Relaxed surfaces of GeSb7 (Pm)

Miller indices refer to the conventional cell with roughly a = 14.8 Å, b = 4.3 Å, c = 4.5 Å, beta = 123.4°. A slab's termination, or an adsorbate's site, needn't be the most stable one. Unless it was free, the lattice is the bulk crystal's, which may come from another functional.

A (001) slab (3 Ge and 21 Sb atoms), relaxed in r2SCAN with the first 8 atoms held:
24
Lattice="4.2242 0 0 0 14.6261 0 0 0 23.8542" pbc="T T F"
Sb 0 0.184 11.109
Sb 2.112 11.053 11.157
Sb 2.112 3.901 11.326
Sb 0 7.287 11.304
Sb 2.112 1.374 12.677
Ge 0 4.956 12.736
Sb 2.112 8.606 12.746
Sb 0 12.318 12.663
Sb 2.112 8.551 7.184
Sb 0 12.257 7.185
Sb 0 4.824 7.313
Sb 2.112 1.453 7.419
Sb 0 9.787 8.718
Sb 2.112 13.514 8.71
Ge 0 2.519 8.797
Sb 2.112 6.12 8.772
Sb 0 2.676 15.089
Sb 2.112 13.556 15.142
Sb 2.112 6.331 15.242
Sb 0 9.797 15.249
Sb 0 0.201 16.643
Ge 0 7.419 16.608
Sb 2.112 3.836 16.672
Sb 2.112 11.107 16.71

A (101) slab (4 Ge and 28 Sb atoms), relaxed in r2SCAN with the first 12 atoms held:
32
Lattice="4.2242 0 0 0 17.5756 0 0 0 27.8535" pbc="T T F"
Sb 0 17.27 11.624
Sb 2.112 8.769 12.222
Sb 2.112 13.673 12.543
Sb 0 5.098 12.849
Ge 0 10.115 13.357
Sb 2.112 1.45 13.745
Sb 2.112 6.612 14.108
Sb 0 15.389 14.739
Sb 0 3.022 14.927
Sb 2.112 12.096 15.524
Sb 2.112 17 15.845
Sb 0 8.426 16.152
Sb 2.112 12.201 7.366
Sb 0 8.551 8.116
Sb 0 13.576 8.692
Sb 2.112 5.346 8.92
Sb 2.112 10.051 9.318
Sb 0 1.699 9.572
Ge 0 6.637 10.052
Sb 2.112 15.711 10.45
Sb 2.112 3.226 10.813
Sb 0 12.102 11.349
Ge 0 13.414 16.594
Sb 2.112 4.869 17.011
Sb 2.112 9.907 17.444
Sb 0 1.359 18.027
Sb 0 6.411 18.218
Sb 2.112 15.802 18.864
Sb 0 12.29 19.07
Sb 2.112 2.94 19.157
Ge 0 17.088 20.017
Sb 2.112 13.509 20.555
